Relaxed point defects in FeCo10B3 (Fm-3m)

Each is one defect in a periodic cell, named by the atoms that it adds and removes. Nearby atoms may have rearranged, and its site needn't be the most stable one. Unless it was free, the lattice is the bulk crystal's, which may come from another functional.

One interstitial Cl atom (B24ClCo80Fe8, net moment 141.3 μB), relaxed in r2SCAN with the lattice free:
113
Lattice="0 10.3901 0 -10.3791 0 0 0 0 10.3791" pbc="T T T"
Co -6.418 1.236 1.226
Co -3.967 1.236 1.226
Co -9.134 3.985 1.237
Co -1.251 3.985 1.237
Co -9.149 6.435 1.223
Co -1.236 6.435 1.223
Co -6.415 9.148 1.23
Co -3.97 9.148 1.23
Co -6.938 5.209 1.749
Co -3.447 5.209 1.749
Co -5.193 6.945 1.748
Co -0.003 1.841 1.824
Co -5.193 3.447 1.75
Co -0.003 8.577 1.811
Co -8.558 10.344 1.814
Co -1.827 10.344 1.814
B -5.193 0.002 2.296
B -0.003 5.197 2.295
Fe -7.813 2.566 2.558
Fe -2.572 2.566 2.558
Fe -7.811 7.815 2.561
Fe -2.574 7.815 2.561
B -5.193 5.193 2.902
B -0.003 10.376 2.889
Co -5.193 1.76 3.432
Co -8.623 5.209 3.433
Co -1.762 5.209 3.433
Co -5.193 8.628 3.434
Co -0.003 3.476 3.464
Co -0.003 6.926 3.451
Co -6.918 10.389 3.453
Co -3.467 10.389 3.453
Co -6.444 3.943 3.928
Co -3.941 3.943 3.928
Co -6.44 6.445 3.931
Co -3.945 6.445 3.931
Co -9.146 1.236 3.954
Co -1.239 1.236 3.954
Co -9.142 9.148 3.957
Co -1.244 9.148 3.957
B -8.076 0.002 5.179
B -2.31 0.002 5.179
Co -6.939 1.76 5.179
Co -3.446 1.76 5.179
B -0.003 2.307 5.179
B -5.193 2.919 5.179
Co -8.622 3.447 5.179
Co -1.763 3.447 5.179
B -7.469 5.193 5.179
B -2.916 5.193 5.179
Co -8.624 6.945 5.179
Co -1.761 6.945 5.179
B -5.193 7.476 5.179
B -0.003 8.084 5.179
Co -6.938 8.628 5.179
Co -3.447 8.628 5.179
Co -9.146 1.236 6.405
Co -1.239 1.236 6.405
Co -6.444 3.943 6.431
Co -3.941 3.943 6.431
Co -6.44 6.445 6.427
Co -3.945 6.445 6.427
Co -9.142 9.148 6.402
Co -1.244 9.148 6.402
Co -5.193 1.76 6.926
Co -0.003 3.476 6.895
Co -8.623 5.209 6.925
Co -1.762 5.209 6.925
Co -0.003 6.926 6.907
Co -5.193 8.628 6.925
Co -6.918 10.389 6.905
Co -3.467 10.389 6.905
B -5.193 5.193 7.456
B -0.003 10.376 7.469
Fe -7.813 2.566 7.8
Fe -2.572 2.566 7.8
Fe -7.811 7.815 7.798
Fe -2.574 7.815 7.798
B -5.193 0.002 8.062
B -0.003 5.197 8.063
Co -0.003 1.841 8.535
Co -0.003 8.577 8.548
Co -8.558 10.344 8.545
Co -1.827 10.344 8.545
Co -5.193 3.447 8.608
Co -6.938 5.209 8.61
Co -3.447 5.209 8.61
Co -5.193 6.945 8.611
Co -6.418 1.236 9.132
Co -3.967 1.236 9.132
Co -9.134 3.985 9.121
Co -1.251 3.985 9.121
Co -9.149 6.435 9.135
Co -1.236 6.435 9.135
Co -6.415 9.148 9.128
Co -3.97 9.148 9.128
Cl -0.003 0.405 10.369
Co -8.548 1.841 10.369
Co -1.837 1.841 10.369
B -5.193 2.307 10.369
B -0.003 3.025 10.369
Co -6.908 3.476 10.369
Co -3.477 3.476 10.369
B -8.076 5.197 10.369
B -2.309 5.197 10.369
Co -6.92 6.926 10.369
Co -3.465 6.926 10.369
B -0.003 7.562 10.369
B -5.193 8.084 10.369
Co -8.561 8.577 10.369
Co -1.824 8.577 10.369
B -7.483 10.376 10.369
B -2.903 10.376 10.369
